Relaxed structures: F-43m CdTe(110) on Fm-3m BaO(100)

3 cells of CdTe(110) on 6 of BaO(100), with [1-1-2] along [011]; the film is strained by +3.5% and −2.4% in the plane and −0.1% along its normal. The learned potential PET-MAD placed the film on the substrate, for up to three pairs of terminations. DFT then relaxed up to 6 Å on each side of the interface, with the rest of the substrate held and the rest of the film rigid, and the same atoms of each slab alone.

The interface (42 Ba, 30 Cd, 42 O and 30 Te atoms), relaxed in r2SCAN+rVV10:
144
Lattice="7.8013 0 0 0 11.702 0 0 0 53.76" pbc="T T F"
Ba -0.001 3.9 6.711
Ba 3.9 3.9 6.711
Ba -0.001 7.8 6.711
Ba 3.9 7.8 6.711
Ba -0.001 11.701 6.711
Ba 3.9 11.701 6.711
O 1.946 1.942 6.849
O 5.846 1.942 6.849
O 1.946 5.843 6.849
O 5.846 5.843 6.849
O 1.946 9.743 6.849
O 5.846 9.743 6.849
O 3.893 0.004 9.383
O 7.794 0.004 9.383
Ba 1.953 1.954 9.441
Ba 5.854 1.954 9.441
O 3.893 3.905 9.383
O 7.794 3.905 9.383
Ba 1.953 5.855 9.441
Ba 5.854 5.855 9.441
O 3.893 7.806 9.383
O 7.794 7.806 9.383
Ba 1.953 9.755 9.441
Ba 5.854 9.755 9.441
Ba 0 0 12.221
Ba 3.901 0 12.221
O 1.95 1.95 12.221
O 5.851 1.95 12.221
Ba 0 3.901 12.221
Ba 3.901 3.901 12.221
O 1.95 5.851 12.221
O 5.851 5.851 12.221
Ba 0 7.801 12.221
Ba 3.901 7.801 12.221
O 1.95 9.752 12.221
O 5.851 9.752 12.221
O 0 0 14.979
O 3.901 0 14.979
Ba 1.95 1.95 14.979
Ba 5.851 1.95 14.979
O 0 3.901 14.979
O 3.901 3.901 14.979
Ba 1.95 5.851 14.979
Ba 5.851 5.851 14.979
O 0 7.801 14.979
O 3.901 7.801 14.979
Ba 1.95 9.752 14.979
Ba 5.851 9.752 14.979
Ba 0 0 17.738
Ba 3.901 0 17.738
O 1.95 1.95 17.738
O 5.851 1.95 17.738
Ba 0 3.901 17.738
Ba 3.901 3.901 17.738
O 1.95 5.851 17.738
O 5.851 5.851 17.738
Ba 0 7.801 17.738
Ba 3.901 7.801 17.738
O 1.95 9.752 17.738
O 5.851 9.752 17.738
O 0.159 0.018 20.469
Ba 1.962 1.956 20.498
Ba 5.943 1.965 20.463
O 3.902 3.879 20.538
Ba 1.901 5.907 20.505
Ba 5.781 5.864 20.51
O 7.671 7.737 20.479
O 3.987 7.796 20.544
Ba 2.006 9.765 20.489
Ba 5.874 9.772 20.51
O 3.876 0.078 20.619
O 0.011 3.933 20.642
O 6.222 1.744 22.903
O 2.046 5.751 22.992
O 1.717 9.501 22.953
O 5.915 9.815 23.098
Ba 3.823 4.005 23.222
Ba 7.622 7.808 23.17
Ba 4.297 0.099 23.274
Ba 7.796 3.812 23.43
Ba 0.197 11.593 23.414
Ba 3.631 7.902 23.522
O 5.626 5.859 23.723
O 2.036 2.025 23.862
Cd 5.748 5.614 25.914
Cd 2.622 1.812 25.952
Te 5.409 2.752 26.157
Te 2.887 10.588 26.246
Te 0.622 6.561 26.285
Cd 0.612 9.213 26.989
Te 4.379 6.669 28.307
Cd 6.73 1.908 28.439
Te 1.606 2.774 28.421
Cd 4.163 9.497 28.512
Cd 1.777 5.595 28.649
Te 6.718 10.705 28.553
Cd 2.891 1.791 30.78
Te 5.513 2.833 30.778
Cd 5.491 5.692 30.78
Te 0.312 6.734 30.778
Cd 0.29 9.593 30.78
Te 2.913 10.634 30.778
Cd 6.791 1.791 33.084
Te 1.613 2.833 33.082
Cd 1.59 5.692 33.084
Te 4.213 6.734 33.082
Cd 4.191 9.593 33.084
Te 6.813 10.634 33.082
Cd 2.891 1.791 35.388
Te 5.513 2.833 35.386
Cd 5.491 5.692 35.388
Te 0.312 6.734 35.386
Cd 0.29 9.593 35.388
Te 2.913 10.634 35.386
Cd 6.791 1.791 37.692
Te 1.613 2.833 37.691
Cd 1.59 5.692 37.692
Te 4.213 6.734 37.691
Cd 4.191 9.593 37.692
Te 6.813 10.634 37.691
Cd 2.891 1.791 39.996
Te 5.513 2.833 39.995
Cd 5.491 5.692 39.996
Te 0.312 6.734 39.995
Cd 0.29 9.593 39.996
Te 2.913 10.634 39.995
Cd 6.791 1.791 42.3
Te 1.613 2.833 42.299
Cd 1.59 5.692 42.3
Te 4.213 6.734 42.299
Cd 4.191 9.593 42.3
Te 6.813 10.634 42.299
Te 5.481 2.872 44.56
Te 0.28 6.773 44.56
Te 2.881 10.674 44.56
Cd 2.852 1.842 44.68
Cd 5.452 5.743 44.68
Cd 0.251 9.644 44.68
Cd 7.154 1.478 46.293
Cd 1.953 5.379 46.293
Cd 4.553 9.279 46.293
Te 1.715 2.728 47.09
Te 4.315 6.629 47.09
Te 6.916 10.53 47.09

The strained slab of F-43m CdTe(110) alone (30 Cd and 30 Te atoms), relaxed in r2SCAN+rVV10:
60
Lattice="7.8013 0 0 0 11.702 0 0 0 34.56" pbc="T T F"
Te 5.647 2.748 6.73
Te 0.446 6.649 6.732
Te 3.047 10.548 6.731
Cd 3.285 1.495 7.53
Cd 5.885 5.399 7.528
Cd 0.683 9.3 7.526
Cd 6.785 1.86 9.139
Cd 1.584 5.759 9.14
Cd 4.184 9.66 9.14
Te 1.611 2.89 9.26
Te 4.211 6.792 9.261
Te 6.812 10.692 9.262
Cd 2.922 1.811 11.52
Te 5.545 2.852 11.518
Cd 5.522 5.711 11.52
Te 0.344 6.753 11.518
Cd 0.322 9.612 11.52
Te 2.944 10.654 11.518
Cd 6.823 1.811 13.824
Te 1.644 2.852 13.823
Cd 1.622 5.711 13.824
Te 4.244 6.753 13.823
Cd 4.222 9.612 13.824
Te 6.845 10.654 13.823
Cd 2.922 1.811 16.128
Te 5.545 2.852 16.127
Cd 5.522 5.711 16.128
Te 0.344 6.753 16.127
Cd 0.322 9.612 16.128
Te 2.944 10.654 16.127
Cd 6.823 1.811 18.433
Te 1.644 2.852 18.431
Cd 1.622 5.711 18.433
Te 4.244 6.753 18.431
Cd 4.222 9.612 18.433
Te 6.845 10.654 18.431
Cd 2.922 1.811 20.737
Te 5.545 2.852 20.735
Cd 5.522 5.711 20.737
Te 0.344 6.753 20.735
Cd 0.322 9.612 20.737
Te 2.944 10.654 20.735
Cd 6.823 1.811 23.041
Te 1.644 2.852 23.039
Cd 1.622 5.711 23.041
Te 4.244 6.753 23.039
Cd 4.222 9.612 23.041
Te 6.845 10.654 23.039
Te 5.513 2.892 25.3
Te 0.312 6.792 25.3
Te 2.912 10.693 25.3
Cd 2.883 1.862 25.42
Cd 5.484 5.763 25.42
Cd 0.283 9.663 25.42
Cd 7.185 1.497 27.033
Cd 1.984 5.398 27.033
Cd 4.585 9.299 27.033
Te 1.746 2.748 27.83
Te 4.347 6.648 27.83
Te 6.947 10.549 27.83
